Relaxed point defects in Bi25VO40 (C2)

Each is one defect in a periodic cell, named by the atoms that it adds and removes. Nearby atoms may have rearranged, and its site needn't be the most stable one. Unless it was free, the lattice is the bulk crystal's, which may come from another functional.

V in place of one O atom (Bi25O39V2, charge -3, atomic moments summing to 3.3 μB), loosely relaxed in r2SCAN:
66
Lattice="7.2956 -5.1398 0.0054 7.2956 5.1398 0.0054 0.0031 0 14.5606" pbc="T T T"
V 9.96 2.045 0.032
O 5.273 3.358 0.201
O 10.011 0.136 0.786
Bi 3.475 -0.226 1.021
Bi 8.39 -1.797 1.331
O 5.578 -1.399 1.931
O 10.328 2.821 1.942
O 7.233 -3.575 1.967
Bi 5.016 -3.449 2.09
O 5.814 1.382 2.233
Bi 8.091 1.937 2.204
Bi 4.87 3.265 2.42
O 9.749 -2.542 2.812
O 6.987 3.77 2.848
O 8.034 -0.283 2.996
Bi 0.885 0.263 3.628
Bi 6.033 -0.375 3.769
O 4.515 -2.465 4.659
O 7.242 -2.062 4.668
O 4.508 2.692 4.679
Bi 9.412 -1.649 4.82
O 13.718 0.28 4.79
Bi 9.749 2 5.113
O 1.812 -1.183 5.31
O 9.168 -3.56 5.729
O 7.35 1.102 5.755
Bi 5.965 -3.187 6.042
Bi 5.73 3.437 6.192
Bi 3.558 0.371 6.267
O 11.73 0.006 6.521
O 5.878 -0.79 7.229
V 7.32 0.161 7.213
O 10.08 2.118 7.229
O 8.709 -0.855 7.275
O 4.385 2.135 7.379
O 2.753 -0.011 8.17
Bi 10.953 0.467 8.469
Bi 8.487 -3.181 8.65
O 7.31 1.209 8.575
Bi 8.664 3.389 8.615
O 5.446 -3.533 8.823
O 12.759 -1.19 9.254
Bi 4.772 1.998 9.606
Bi 5.189 -1.645 9.718
O 10.176 2.483 9.788
O 10.039 -2.463 9.877
O 7.353 -1.797 9.916
O 0.85 0.296 10.005
Bi 8.377 -0.039 10.909
O 7.704 2.984 10.914
Bi 13.759 -0.379 11.134
O 4.814 -2.506 11.683
O 6.448 0.036 11.705
O 4.736 2.612 11.949
Bi 9.741 3.275 11.928
Bi 9.428 -3.474 12.419
O 8.94 -1.373 12.468
O 7.296 -3.676 12.557
O 9.452 1.314 12.663
Bi 6.1 -1.994 13.261
Bi 6.064 1.654 13.307
Bi 10.97 -0.777 13.629
O 4.692 0.038 13.795
O 10.017 -2.706 14.398
Bi 8.041 4.333 14.399
O 4.714 -3.305 14.471

V in place of one O atom (Bi25O39V2, charge +2, atomic moments summing to 0.9 μB), loosely relaxed in r2SCAN:
66
Lattice="7.2956 -5.1398 0.0054 7.2956 5.1398 0.0054 0.0031 0 14.5606" pbc="T T T"
O 5.7 3.977 0.045
Bi 0.235 -0.147 0.15
O 10.164 0.108 0.845
Bi 3.945 0.144 1.12
Bi 8.674 -1.642 1.234
O 10.198 3.027 1.234
O 7.026 -3.624 1.38
Bi 4.851 -3.343 1.903
O 5.464 -1.29 1.927
O 5.579 1.393 2.018
Bi 8.343 1.948 2.108
Bi 4.94 3.33 2.525
O 7.15 3.798 2.523
O 9.812 -2.542 2.789
O 8.093 -0.248 2.96
Bi 6.177 -0.402 3.842
Bi 0.941 0.139 3.84
O 7.233 -2.187 4.541
O 4.624 2.695 4.613
O 4.439 -2.467 4.654
Bi 9.405 -1.737 4.817
O 13.659 0.145 4.752
Bi 9.718 1.912 5.198
O 8.967 3.87 5.351
O 9.181 -3.679 5.657
O 7.359 1.023 5.798
Bi 5.896 -3.251 5.989
Bi 5.75 3.418 6.236
Bi 3.606 0.307 6.315
O 11.693 -0.033 6.515
O 5.89 -0.88 7.239
O 8.72 -0.899 7.349
V 7.32 0.098 7.276
O 4.317 2.103 7.361
O 10.158 2.162 7.354
O 2.74 -0.045 8.196
Bi 10.968 0.359 8.472
Bi 8.719 3.365 8.586
Bi 8.448 -3.261 8.685
O 7.261 1.137 8.65
O 5.428 -3.608 8.865
O 12.771 -1.264 9.25
Bi 4.801 1.927 9.544
Bi 5.161 -1.681 9.652
O 9.996 -2.633 10.014
O 7.302 -1.892 10.022
O 0.784 0.215 10.023
O 9.898 2.469 10.105
Bi 8.387 -0.183 10.902
Bi 13.619 -0.165 11.096
O 4.786 -2.452 11.659
O 6.457 0.127 11.672
O 7.438 3.271 11.846
Bi 2.61 -1.552 11.994
O 4.599 2.562 11.998
Bi 2.447 1.721 12.226
O 8.905 -1.48 12.524
O 7.357 -4.084 12.928
O 8.873 1.117 13.049
Bi 6.336 1.761 13.104
Bi 6.059 -1.964 13.256
Bi 11.123 -0.787 13.559
O 4.674 -0.16 13.764
V 9.876 1.836 14.264
O 11.855 1.817 14.272
O 10.403 -2.643 14.49

V in place of one O atom (Bi25O39V2, charge +4, atomic moments summing to 0.7 μB), loosely relaxed in r2SCAN:
66
Lattice="7.2956 -5.1398 0.0054 7.2956 5.1398 0.0054 0.0031 0 14.5606" pbc="T T T"
O 12.957 -1.1 0.137
O 4.83 -2.999 0.183
V 10.47 1.892 0.63
Bi 8.99 -1.844 0.726
Bi 3.88 0.155 1.168
O 9.734 3.344 1.251
O 7.449 -3.829 1.533
Bi 7.623 1.719 1.665
O 10.441 0.729 1.851
O 5.438 1.623 1.891
O 5.574 -1.055 2.146
O 10.023 -2.423 2.539
Bi 12.219 -1.514 2.497
Bi 5.642 -3.154 2.589
O 7.186 3.338 2.938
O 8.002 0.397 3.23
Bi 1.072 -0.091 3.709
Bi 6.145 -0.149 4.039
O 7.106 -2.113 4.232
O 13.717 0.278 4.472
O 4.474 2.797 4.546
Bi 9.448 -1.784 4.587
O 4.467 -2.455 4.773
Bi 9.731 1.852 5.189
O 9.151 -3.689 5.438
O 8.994 3.833 5.421
Bi 6.013 -3.247 5.986
O 7.403 1.178 5.973
Bi 5.725 3.424 6.122
Bi 3.55 0.254 6.186
O 11.756 0.055 6.418
O 5.913 -0.921 7.067
O 4.38 2.054 7.233
O 8.721 -0.933 7.28
V 7.325 0.065 7.301
O 10.119 2.1 7.263
O 2.704 -0.024 8.079
Bi 10.946 0.321 8.37
Bi 8.678 3.402 8.38
Bi 8.419 -3.277 8.603
O 5.379 -3.615 8.835
O 7.235 0.942 8.792
O 12.76 -1.275 9.058
Bi 4.745 1.938 9.372
Bi 5.035 -1.724 9.69
O 9.982 -2.523 9.815
O 9.986 2.642 9.849
O 7.24 -2.027 10.047
O 0.844 0.159 9.956
Bi 8.343 -0.33 10.743
Bi 13.567 -0.151 10.911
O 4.668 -2.486 11.705
O 6.466 0.046 11.702
O 7.22 3.132 11.651
Bi 9.529 2.913 11.95
Bi 2.242 1.545 12.105
O 4.363 2.515 12.218
O 8.936 -1.557 12.481
O 7.237 -4.076 12.793
Bi 6.127 1.706 13.067
Bi 6.069 -1.876 13.18
Bi 11.145 -0.715 13.416
O 9.558 1.306 13.848
O 4.819 -0.092 13.874
O 2.344 1.45 14.354
Bi 0.343 -0.135 14.515

V in place of one O atom (Bi25O39V2, charge +6, atomic moments summing to 0.7 μB), loosely relaxed in r2SCAN:
66
Lattice="7.2956 -5.1398 0.0054 7.2956 5.1398 0.0054 0.0031 0 14.5606" pbc="T T T"
O 4.75 -2.938 0.074
O 12.988 -1.045 0.166
V 10.355 1.969 0.223
Bi 8.755 -1.946 1.029
O 10.124 0.488 1.023
Bi 3.883 0.167 1.159
O 9.663 3.213 1.209
O 7.391 -3.666 1.506
Bi 7.643 1.688 1.642
O 5.417 1.579 1.927
O 5.584 -1.105 2.134
Bi 5.509 -3.168 2.596
Bi 12.242 -1.598 2.638
O 9.969 -2.485 2.665
O 7.179 3.249 2.991
O 8.067 0.298 3.152
Bi 1.066 -0.173 3.79
Bi 6.2 -0.185 4.03
O 7.095 -2.19 4.203
O 13.679 0.218 4.433
O 4.47 2.704 4.623
O 4.473 -2.544 4.733
Bi 9.439 -1.867 4.722
Bi 9.745 1.778 5.268
O 9.119 -3.784 5.525
O 9 3.763 5.478
Bi 6.037 -3.32 5.952
O 7.426 1.103 5.978
Bi 3.571 0.195 6.246
Bi 5.723 3.341 6.21
O 11.765 -0.018 6.452
O 5.942 -1.016 7.039
O 8.744 -0.973 7.343
V 7.327 -0.003 7.311
O 4.37 2.001 7.307
O 10.187 2.064 7.335
O 2.733 -0.096 8.146
Bi 10.983 0.228 8.408
Bi 8.683 3.339 8.387
Bi 8.474 -3.314 8.662
O 7.164 0.873 8.796
O 5.443 -3.743 8.956
O 5.526 3.803 9.095
Bi 4.762 1.893 9.452
Bi 5.105 -1.78 9.601
O 10.004 -2.501 9.869
O 0.896 0.1 10.021
O 9.85 2.505 9.966
O 7.263 -2.001 10.083
Bi 8.332 -0.256 10.721
Bi 13.581 -0.143 10.908
O 4.621 -2.279 11.666
O 6.489 0.143 11.713
O 7.333 3.176 11.713
Bi 9.57 3.476 11.806
Bi 9.57 -3.372 12.209
O 4.471 2.673 12.204
O 8.976 -1.382 12.545
O 7.307 -4.016 12.806
Bi 6.039 -1.75 13.123
Bi 6.21 1.791 13.089
O 9.524 1.835 13.236
Bi 11.226 -0.657 13.45
O 4.791 -0.008 13.84
Bi 0.315 -0.065 14.526
O 2.461 1.657 14.46

V in place of one O atom (Bi25O39V2, charge -2, atomic moments summing to 1 μB), loosely relaxed in r2SCAN:
66
Lattice="7.2956 -5.1398 0.0054 7.2956 5.1398 0.0054 0.0031 0 14.5606" pbc="T T T"
O 4.774 -3.322 0.018
Bi 7.246 4.89 0.03
Bi 3.508 -0.244 0.964
O 10.212 -0.129 0.958
Bi 8.821 -2.266 1.382
Bi 8.546 1.748 1.445
O 7.279 -3.914 1.759
O 5.906 -1.205 1.798
Bi 12.13 -1.112 2.173
O 4.769 1.143 2.17
Bi 5.071 -3.176 2.258
O 7.267 3.401 2.276
O 10.075 2.611 2.587
O 8.198 0.371 3.204
V 3.579 2.027 3.282
Bi 1.012 -0.125 3.49
Bi 6.19 -0.155 3.647
O 7.222 -2.064 4.365
O 13.651 0.161 4.556
O 4.942 2.305 4.631
Bi 9.32 -1.31 4.663
O 4.553 -2.362 4.77
O 2.369 1.573 4.931
Bi 9.821 1.976 5.077
O 9.052 3.9 5.392
Bi 6.107 -3.263 5.846
O 7.456 1.185 6.114
Bi 3.724 0.346 6.202
Bi 5.849 3.395 6.17
O 11.796 -0.009 6.469
O 4.368 2.149 7.294
O 10.247 2.145 7.275
O 5.849 -0.754 7.423
V 7.292 0.194 7.512
O 8.648 -0.839 7.745
O 2.697 0.072 8.063
Bi 10.978 0.355 8.392
Bi 8.789 3.408 8.389
Bi 8.366 -3.206 8.706
O 7.218 1.236 8.894
O 5.439 -3.634 8.969
O 5.461 3.831 9.216
Bi 4.736 1.898 9.501
O 9.975 -2.534 9.87
Bi 5.099 -1.761 9.88
O 0.785 0.13 9.962
O 9.958 2.621 9.95
O 7.278 -2.046 10.216
Bi 8.441 -0.205 10.932
Bi 13.564 -0.142 11.017
O 6.51 0.057 11.717
O 4.737 -2.635 11.832
O 4.504 2.419 11.898
O 7.271 3.251 11.894
Bi 9.485 3.248 12.15
Bi 9.625 -3.456 12.272
O 9.129 -1.44 12.625
O 9.17 1.251 12.654
O 7.33 -4.024 12.764
Bi 5.986 1.657 13.158
Bi 6.045 -1.951 13.372
O 4.602 -0.169 13.593
Bi 10.973 0.029 13.558
O 9.057 3.56 14.413
O 12.526 -1.442 14.483
O 2.497 1.487 14.452

V in place of one Bi atom (Bi24O40V2, charge +2), loosely relaxed in r2SCAN:
66
Lattice="7.2956 -5.1398 0.0054 7.2956 5.1398 0.0054 0.0031 0 14.5606" pbc="T T T"
O 4.599 -3.229 0.048
Bi 7.333 -4.995 0.238
O 7.71 -2.146 0.846
O 9.957 -0.257 0.785
V 9.334 -1.931 1.065
Bi 3.692 0.072 1.053
Bi 8.363 1.726 1.467
O 5.454 1.335 1.832
O 5.249 -1.274 2.04
Bi 4.742 -3.258 2.298
Bi 5.161 3.292 2.494
O 9.801 -2.506 2.639
O 10.017 2.443 2.583
O 7.321 3.228 2.761
O 8.144 0.238 2.999
Bi 6.216 -0.127 3.697
Bi 1.079 -0.188 3.769
O 7.206 -2.046 4.394
O 13.744 0.107 4.548
O 4.692 2.584 4.53
O 4.479 -2.625 4.656
Bi 9.33 -1.793 4.775
Bi 9.74 1.781 5.15
O 8.997 3.744 5.391
O 9.156 -3.775 5.481
Bi 6.068 -3.29 5.866
O 7.265 1.073 5.861
Bi 5.787 3.332 6.165
Bi 3.641 0.256 6.282
O 11.788 -0.044 6.451
O 8.646 -1.027 7.111
O 5.808 -0.931 7.176
V 7.257 0.012 7.23
O 4.344 2.067 7.285
O 10.179 2.07 7.283
O 2.728 -0.065 8.136
Bi 10.998 0.289 8.387
Bi 8.767 3.311 8.5
O 7.284 0.965 8.666
Bi 8.36 -3.307 8.765
O 5.424 -3.702 8.986
O 5.496 3.805 9.186
Bi 4.801 1.868 9.492
O 10.003 -2.646 9.94
Bi 5.049 -1.829 9.886
O 9.982 2.571 10.028
O 0.829 0.113 10.064
O 7.298 -1.998 10.181
Bi 8.323 -0.146 10.927
Bi 13.589 -0.229 11.056
O 7.333 3.102 11.742
O 6.443 0.093 11.799
O 4.703 -2.648 11.85
O 4.544 2.533 11.904
Bi 9.736 -3.281 12.202
Bi 9.507 3.32 12.219
O 9.095 -1.346 12.574
O 7.321 -4.112 12.888
O 9.236 1.357 12.868
Bi 6.081 1.849 13.172
Bi 6.019 -1.89 13.368
Bi 11.023 0.206 13.492
O 4.631 -0.131 13.782
O 1.706 -1.14 14.478
O 5.706 3.972 14.485
O 10.185 -3.035 14.567

V in place of one Bi atom (Bi24O40V2, charge +1, atomic moments summing to 0.9 μB), loosely relaxed in r2SCAN:
66
Lattice="7.2956 -5.1398 0.0054 7.2956 5.1398 0.0054 0.0031 0 14.5606" pbc="T T T"
O 4.579 -3.2 0.02
O 10.123 -2.927 0.069
Bi 7.279 -4.97 0.245
O 9.949 -0.116 0.722
O 7.548 -2.344 0.877
Bi 3.58 0.278 1.037
V 9.069 -1.731 1.232
Bi 8.471 1.712 1.328
O 5.438 1.345 1.776
O 5.153 -1.239 2.074
Bi 4.762 -3.244 2.253
O 8.18 -0.121 2.546
Bi 5.154 3.271 2.505
O 10.014 2.338 2.616
O 9.91 -2.526 2.68
O 7.321 3.049 2.848
Bi 6.331 -0.198 3.554
Bi 1.1 -0.348 3.746
O 7.26 -2.1 4.351
O 13.786 0.038 4.562
O 4.666 2.582 4.556
O 4.526 -2.666 4.673
Bi 9.449 -1.903 4.706
Bi 9.814 1.707 5.203
O 1.915 1.284 5.436
O 9.054 3.669 5.411
Bi 6.155 -3.313 5.832
O 7.379 1.014 5.853
Bi 5.792 3.3 6.193
Bi 3.694 0.215 6.282
O 11.816 -0.075 6.485
O 5.868 -0.962 7.189
O 8.695 -1 7.304
V 7.301 0.015 7.27
O 4.363 2.028 7.299
O 10.208 2.05 7.309
O 2.769 -0.087 8.13
Bi 11.008 0.257 8.42
Bi 8.763 3.327 8.481
O 7.259 1.024 8.671
Bi 8.393 -3.256 8.776
O 5.426 -3.705 9.019
O 5.485 3.81 9.2
Bi 4.756 1.886 9.558
O 10.005 -2.579 9.94
Bi 5.053 -1.808 9.859
O 0.834 0.111 10.033
O 9.951 2.582 10.027
O 7.282 -1.973 10.177
Bi 8.304 -0.115 10.925
Bi 13.596 -0.176 11.039
O 7.317 3.149 11.735
O 4.678 -2.572 11.84
O 6.413 0.16 11.764
O 4.527 2.597 11.93
Bi 9.497 3.362 12.184
Bi 9.726 -3.228 12.435
O 9.046 -1.271 12.619
O 9.216 1.41 12.849
O 7.307 -4.055 12.912
Bi 6.075 1.904 13.177
Bi 5.941 -1.819 13.397
Bi 10.995 0.188 13.459
O 4.557 -0.025 13.771
O 12.947 -1.143 14.45
O 1.665 -1.102 14.46

Bi in place of one O atom (Bi26O39V, charge +1), loosely relaxed in r2SCAN:
66
Lattice="7.2956 -5.1398 0.0054 7.2956 5.1398 0.0054 0.0031 0 14.5606" pbc="T T T"
O 10.106 -2.981 0.016
Bi 7.319 5.097 0.035
O 12.685 -0.824 0.208
O 9.869 0.003 0.809
Bi 3.922 0.547 1.236
Bi 8.667 -1.87 1.264
O 7.207 -3.809 1.608
Bi 8.201 1.577 1.658
O 5.396 -1.29 2.07
Bi 4.818 -3.308 2.189
O 5.732 1.493 2.162
O 9.96 2.295 2.745
O 9.939 -2.519 2.815
Bi 5.209 3.435 2.812
O 7.391 3.32 2.89
O 8.183 -0.105 3.161
Bi 1.116 -0.11 3.744
Bi 6.202 -0.361 3.888
O 7.282 -2.19 4.513
O 4.591 -2.696 4.577
O 13.795 0.018 4.631
O 4.697 2.537 4.736
Bi 9.424 -1.793 4.826
Bi 9.811 1.784 4.955
O 9.137 3.76 5.384
O 9.194 -3.758 5.641
Bi 6.05 -3.416 5.92
O 7.274 1.07 5.887
Bi 3.683 0.315 6.235
O 11.764 -0.106 6.408
Bi 5.788 3.31 6.367
O 10.385 2.108 7.116
O 5.92 -1.019 7.201
O 8.744 -0.866 7.316
V 7.282 0.054 7.281
O 4.336 2.039 7.404
O 2.834 -0.111 8.117
Bi 8.85 3.297 8.089
Bi 10.879 0.329 8.326
Bi 8.464 -3.266 8.709
O 7.179 1.051 8.675
O 5.427 -3.759 8.91
O 12.703 -1.328 9.143
Bi 5.162 -1.789 9.608
Bi 4.782 1.877 9.613
O 9.952 2.304 9.63
O 0.758 0.085 9.836
O 10.004 -2.638 10.003
O 7.25 -2.076 10.122
Bi 13.505 -0.124 10.802
Bi 8.443 -0.163 10.854
O 7.207 3.165 11.44
Bi 9.457 3.345 11.522
O 4.628 -2.298 11.681
O 6.523 0.154 11.733
O 4.534 2.563 11.999
O 9.253 1.349 12.308
Bi 9.765 -3.297 12.414
O 9.024 -1.341 12.616
O 7.146 -3.892 12.945
Bi 6.256 1.863 13.051
Bi 5.977 -1.805 13.22
Bi 10.918 0.103 13.571
O 5.013 0.2 13.993
O 4.418 -3.022 14.469
Bi 2.501 -1.732 14.469

Bi in place of one O atom (Bi26O39V, charge +3), loosely relaxed in r2SCAN:
66
Lattice="7.2956 -5.1398 0.0054 7.2956 5.1398 0.0054 0.0031 0 14.5606" pbc="T T T"
O 10.107 -3.009 0.026
Bi 7.329 5.1 0.005
O 12.708 -0.899 0.146
O 9.919 -0.054 0.854
Bi 3.876 0.501 1.149
Bi 8.67 -1.883 1.292
O 7.172 -3.858 1.605
Bi 8.165 1.544 1.73
O 5.503 1.54 1.951
O 5.46 -1.302 2.065
Bi 4.86 -3.31 2.226
O 9.938 2.428 2.692
O 9.959 -2.603 2.807
Bi 5.093 3.428 2.782
O 7.283 3.208 2.946
O 8.212 -0.133 3.198
Bi 1.064 -0.201 3.767
Bi 6.22 -0.453 3.927
O 7.293 -2.243 4.502
O 4.619 -2.653 4.594
O 13.745 -0.02 4.641
O 4.664 2.493 4.708
Bi 9.45 -1.855 4.839
Bi 9.844 1.772 4.937
O 9.102 3.709 5.426
O 1.881 1.325 5.628
Bi 6.061 -3.438 5.941
O 7.394 1.061 5.946
Bi 3.689 0.304 6.24
Bi 5.786 3.289 6.31
O 11.761 -0.124 6.431
O 5.97 -1.04 7.139
O 10.37 2.074 7.119
O 8.798 -0.944 7.341
V 7.348 0.004 7.298
O 4.345 2.023 7.41
Bi 8.816 3.273 7.985
O 2.782 -0.118 8.109
Bi 10.92 0.305 8.336
Bi 8.526 -3.288 8.682
O 7.221 0.937 8.746
O 5.452 -3.714 8.925
O 12.742 -1.28 9.135
Bi 5.175 -1.738 9.571
Bi 4.818 1.933 9.61
O 9.868 2.41 9.661
O 0.78 0.143 9.943
O 10.029 -2.604 9.989
O 7.312 -1.931 10.069
Bi 8.366 -0.159 10.808
Bi 13.475 -0.051 10.838
Bi 9.401 3.579 11.365
O 7.213 3.271 11.537
O 4.655 -2.218 11.637
O 6.525 0.219 11.758
O 4.527 2.651 12.028
Bi 9.753 -3.234 12.386
O 9 -1.284 12.617
O 9.296 1.795 12.656
O 7.148 -3.888 12.928
Bi 6.208 1.908 13.104
Bi 5.99 -1.758 13.187
Bi 10.991 -0.039 13.619
O 4.91 0.19 13.902
Bi 9.843 3.058 14.34
O 4.488 -3.092 14.484

Bi in place of one O atom (Bi26O39V, charge +5), loosely relaxed in r2SCAN:
66
Lattice="7.2956 -5.1398 0.0054 7.2956 5.1398 0.0054 0.0031 0 14.5606" pbc="T T T"
O 10.081 -3.053 0.038
O 12.738 -0.959 0.01
O 9.868 -0.013 0.792
Bi 8.696 -1.84 1.262
Bi 3.845 0.663 1.372
O 7.151 -3.896 1.624
Bi 8.122 1.616 1.601
O 5.598 1.661 1.828
O 10.041 2.699 1.986
O 5.55 -1.242 2.106
Bi 4.984 -3.251 2.285
O 10.027 -2.495 2.78
Bi 5.204 3.546 2.765
O 8.175 0.089 3.036
O 7.377 3.175 2.996
Bi 1.07 -0.138 3.771
Bi 6.27 -0.343 3.944
O 7.341 -2.135 4.476
O 4.567 -2.556 4.627
O 13.725 0.048 4.574
O 4.677 2.555 4.639
Bi 9.547 -1.855 4.862
Bi 9.791 1.822 5.093
O 9.067 3.767 5.463
O 1.915 1.342 5.584
Bi 6.075 -3.354 5.892
O 7.545 1.014 5.936
Bi 3.662 0.222 6.271
Bi 5.762 3.303 6.293
O 11.738 -0.116 6.428
O 5.974 -1.019 7.118
O 10.245 2.024 7.18
V 7.386 -0.036 7.305
O 8.789 -1.047 7.404
O 4.328 2.014 7.354
O 2.743 -0.139 8.139
Bi 8.71 3.283 8.115
Bi 10.916 0.22 8.348
Bi 8.463 -3.352 8.695
O 7.249 0.914 8.74
O 5.413 -3.766 8.988
O 5.419 3.797 9.131
Bi 4.747 1.858 9.557
Bi 5.147 -1.788 9.659
O 9.742 2.388 9.784
O 9.977 -2.655 9.969
O 0.75 0.007 9.957
O 7.278 -1.988 10.117
Bi 8.303 -0.186 10.785
Bi 13.424 -0.119 10.834
Bi 9.312 3.494 11.485
O 4.681 -2.302 11.713
O 7.163 3.17 11.655
O 6.46 0.182 11.754
O 4.474 2.591 11.96
Bi 9.704 -3.261 12.366
O 8.967 -1.306 12.613
O 7.193 -3.889 12.894
O 9.387 1.805 12.914
Bi 6.095 1.886 13.099
Bi 6.147 -1.827 13.157
Bi 10.925 -0.01 13.55
O 4.538 -0.165 14.035
Bi 3.025 -1.894 14.386
O 4.687 -3.182 14.482
Bi 7.336 5.081 14.548

Bi in place of one O atom (Bi26O39V, charge -1), loosely relaxed in r2SCAN:
66
Lattice="7.2956 -5.1398 0.0054 7.2956 5.1398 0.0054 0.0031 0 14.5606" pbc="T T T"
Bi 2.101 -1.411 0.015
O 5.463 3.468 0.546
O 9.772 -0.019 0.795
Bi 3.91 0.63 1.134
Bi 8.57 -1.913 1.287
O 7.154 -3.935 1.599
Bi 8.164 1.572 1.676
O 5.369 -1.317 2.045
Bi 4.777 -3.323 2.099
O 5.764 1.323 2.384
O 9.941 2.273 2.741
Bi 5.245 3.361 2.731
O 9.889 -2.584 2.789
O 7.395 3.197 3.076
O 8.153 -0.15 3.153
Bi 1.078 -0.132 3.682
Bi 6.156 -0.398 3.876
O 7.31 -2.263 4.468
O 4.595 -2.698 4.612
O 13.794 0.001 4.646
Bi 9.45 -1.806 4.788
O 4.547 2.444 4.826
Bi 9.825 1.816 4.964
O 1.912 -1.332 5.353
O 9.184 -3.737 5.689
Bi 6.096 -3.427 5.897
O 7.263 1.068 5.888
Bi 3.687 0.356 6.215
O 11.761 -0.099 6.44
Bi 5.731 3.274 6.354
O 5.962 -1.033 7.208
O 10.349 2.119 7.157
O 8.785 -0.835 7.307
V 7.304 0.06 7.279
O 4.319 2.047 7.479
O 2.854 -0.103 8.126
Bi 8.837 3.34 8.158
Bi 10.898 0.37 8.351
Bi 8.556 -3.229 8.631
O 7.187 1.06 8.67
O 5.44 -3.72 8.929
O 5.477 3.826 9.16
Bi 5.208 -1.741 9.588
Bi 4.796 1.921 9.706
O 9.924 2.341 9.687
O 0.808 0.136 9.788
O 10.023 -2.561 9.98
O 7.314 -1.962 9.966
Bi 8.433 -0.113 10.811
Bi 13.594 -0.116 10.813
O 7.369 3.216 11.446
Bi 9.599 3.391 11.64
O 4.725 -2.335 11.664
O 6.546 0.161 11.707
O 4.637 2.683 11.958
O 9.408 1.355 12.346
Bi 9.633 -3.307 12.425
O 9.074 -1.257 12.567
O 7.443 -3.575 12.651
Bi 6.258 1.919 13.088
Bi 5.989 -1.798 13.249
Bi 10.788 0.083 13.527
O 4.98 0.272 13.904
Bi 14.159 0.012 14.39
O 4.573 -3.157 14.454
O 10.002 -2.928 14.547

Bi in place of one O atom (Bi26O39V, charge -3), loosely relaxed in r2SCAN:
66
Lattice="7.2956 -5.1398 0.0054 7.2956 5.1398 0.0054 0.0031 0 14.5606" pbc="T T T"
O 9.866 -3.002 0.029
Bi 2.225 -1.419 0.04
Bi 14.292 0.153 0.048
O 10.009 -0.073 0.93
Bi 3.972 0.75 1.236
Bi 8.47 -1.846 1.381
Bi 8.181 1.609 1.71
O 7.357 -3.791 2.019
O 5.6 -1.426 2.038
Bi 11.984 1.781 2.183
O 6.01 1.182 2.295
Bi 4.959 3.397 2.394
O 7.218 3.444 2.675
O 9.795 -2.573 2.852
O 9.881 2.385 2.865
O 8.267 -0.209 3.221
Bi 1.018 -0.055 3.563
Bi 6.184 -0.382 3.829
O 4.601 -2.713 4.62
O 4.613 2.566 4.581
O 7.322 -2.164 4.665
O 13.836 0.045 4.721
Bi 9.473 -1.747 4.832
Bi 9.824 1.799 5.017
O 9.133 3.741 5.494
O 9.212 -3.709 5.697
O 7.292 1.058 5.89
Bi 6.086 -3.399 5.956
Bi 5.786 3.303 6.147
Bi 3.648 0.32 6.179
O 11.778 -0.124 6.463
O 10.407 2.08 7.191
O 5.927 -0.99 7.277
V 7.295 0.069 7.298
O 4.382 2.04 7.336
O 8.758 -0.85 7.361
O 2.859 -0.105 8.113
Bi 8.864 3.312 8.108
Bi 10.929 0.303 8.38
Bi 8.487 -3.253 8.616
O 7.224 1.09 8.672
O 5.43 -3.737 8.973
O 12.729 -1.3 9.172
Bi 5.166 -1.753 9.63
Bi 4.77 1.911 9.614
O 9.978 2.353 9.675
O 0.781 0.13 9.804
O 10.006 -2.579 9.891
O 7.282 -2.023 9.989
Bi 8.426 -0.161 10.86
Bi 13.574 -0.109 10.852
O 7.308 3.194 11.418
Bi 9.542 3.343 11.633
O 4.688 -2.326 11.702
O 6.505 0.087 11.686
O 4.577 2.574 11.874
O 9.35 1.326 12.332
Bi 9.595 -3.366 12.465
O 8.988 -1.333 12.604
O 7.385 -3.766 12.665
Bi 6.218 1.959 13.068
Bi 5.951 -1.76 13.282
Bi 10.883 0.015 13.591
O 4.969 0.26 13.953
O 4.673 -3.279 14.421
O 5.391 3.663 14.506

Bi in place of one O atom (Bi26O39V, charge +2, atomic moments summing to 0.8 μB), loosely relaxed in r2SCAN:
66
Lattice="7.2956 -5.1398 0.0054 7.2956 5.1398 0.0054 0.0031 0 14.5606" pbc="T T T"
O 10.092 -3.032 0.024
Bi 7.321 5.117 0.04
O 12.7 -0.845 0.181
O 9.9 -0.015 0.831
Bi 3.887 0.484 1.196
Bi 8.676 -1.873 1.266
O 7.153 -3.795 1.606
Bi 8.173 1.562 1.697
O 5.578 1.517 2.027
O 5.417 -1.297 2.064
Bi 4.821 -3.313 2.182
O 9.923 2.375 2.734
O 9.95 -2.564 2.804
Bi 5.12 3.431 2.777
O 7.308 3.254 2.914
O 8.186 -0.126 3.17
Bi 1.091 -0.188 3.768
Bi 6.209 -0.427 3.912
O 7.287 -2.222 4.51
O 4.61 -2.688 4.575
O 13.776 -0.012 4.652
O 4.672 2.515 4.714
Bi 9.441 -1.839 4.833
Bi 9.837 1.755 4.946
O 9.109 3.705 5.411
O 9.191 -3.803 5.625
Bi 6.054 -3.433 5.933
O 7.345 1.064 5.917
Bi 3.697 0.31 6.249
Bi 5.792 3.296 6.325
O 11.77 -0.117 6.427
O 10.391 2.088 7.116
O 5.959 -1.032 7.166
O 8.788 -0.905 7.324
V 7.33 0.027 7.292
O 4.345 2.03 7.408
Bi 8.839 3.277 8.014
O 2.809 -0.123 8.116
Bi 10.914 0.317 8.342
Bi 8.493 -3.258 8.715
O 7.209 0.988 8.714
O 5.453 -3.728 8.935
O 12.736 -1.296 9.14
Bi 5.203 -1.745 9.589
Bi 4.808 1.916 9.618
O 9.89 2.33 9.636
O 0.78 0.139 9.925
O 10.028 -2.602 9.998
O 7.306 -1.954 10.096
Bi 13.497 -0.085 10.835
Bi 8.425 -0.1 10.885
Bi 9.436 3.452 11.414
O 7.214 3.206 11.487
O 4.655 -2.244 11.65
O 6.525 0.202 11.766
O 4.527 2.612 12.014
Bi 9.748 -3.264 12.395
O 9.295 1.534 12.467
O 9.011 -1.309 12.638
O 7.166 -3.892 12.937
Bi 6.217 1.903 13.093
Bi 5.984 -1.77 13.204
Bi 10.947 0.049 13.579
O 4.946 0.186 13.945
O 4.434 -3.05 14.449
Bi 9.789 3.224 14.369
